Relaxed surfaces of Ge4Se7F2 (C2)

Miller indices refer to the conventional cell with roughly a = 11.4 Å, b = 5.5 Å, c = 10.4 Å, beta = 90.5°. A slab's termination, or an adsorbate's site, needn't be the most stable one. Unless it was free, the lattice is the bulk crystal's, which may come from another functional.

A (001) slab (4 F, 8 Ge and 14 Se atoms), relaxed in r2SCAN+rVV10:
26
Lattice="5.405 0 0 -2.7025 5.7633 0 0 0 32.6023" pbc="T T F"
F -1.049 2.857 6.808
Se 1.357 4.909 7.351
Ge 0.016 3.147 8.151
Se 1.449 1.315 8.432
Ge 2.727 5.364 9.225
Se -1.361 3.567 10.004
Se 4.014 0.049 11.074
Se 1.335 2.321 12.164
Ge 0.021 0.514 12.922
Se -1.292 4.573 13.813
Ge 2.684 2.729 14.039
Se 4.044 0.961 14.782
F 1.587 2.942 15.378
F -1.115 3.063 17.225
Se 1.342 5.044 17.82
Ge -0.018 3.275 18.564
Se 1.411 1.432 18.789
Ge 2.723 5.491 19.681
Se -1.367 3.684 20.439
Se 4.014 0.192 21.528
Se 1.342 2.438 22.599
Ge 0.025 0.641 23.378
Se -1.253 4.69 24.17
Ge 2.718 2.857 24.451
Se 4.059 1.096 25.251
F 1.653 3.148 25.794

A (001) slab (6 F, 12 Ge and 21 Se atoms), relaxed in r2SCAN+rVV10 with the first 15 atoms held:
39
Lattice="5.405 0 0 -2.7025 5.7633 0 0 0 42.8814" pbc="T T F"
F 1.599 2.915 15.373
F -1.104 3.09 17.229
Se 1.349 5.057 17.786
Ge 0 3.301 18.555
Se 1.424 1.458 18.767
Ge 2.736 5.517 19.627
Se -1.35 3.733 20.418
Se 4.018 0.241 21.441
Se 1.352 2.513 22.464
Ge 0.034 0.728 23.254
Se -1.279 4.788 24.115
Ge 2.703 2.945 24.326
Se 4.052 1.189 25.096
F 1.599 3.156 25.652
F -1.104 3.331 27.508
F -1.04 2.849 6.796
Se 1.365 4.9 7.339
Ge 0.023 3.141 8.141
Se 1.454 1.308 8.426
Ge 2.732 5.355 9.215
Se -1.353 3.56 9.994
Se 4.019 0.038 11.065
Se 1.345 2.313 12.151
Ge 0.028 0.507 12.91
Se -1.287 4.566 13.801
Ge 2.691 2.72 14.029
Se 4.056 0.958 14.772
Se 1.353 5.288 28.109
Ge -0.011 3.526 28.853
Se 1.416 1.68 29.081
Ge -2.674 5.739 29.971
Se -1.357 3.933 30.731
Se 4.019 0.445 31.816
Se 1.35 2.686 32.888
Ge 0.029 0.89 33.667
Se -1.248 4.938 34.455
Ge 2.725 3.105 34.741
Se 4.067 1.346 35.542
F 1.663 3.397 36.085
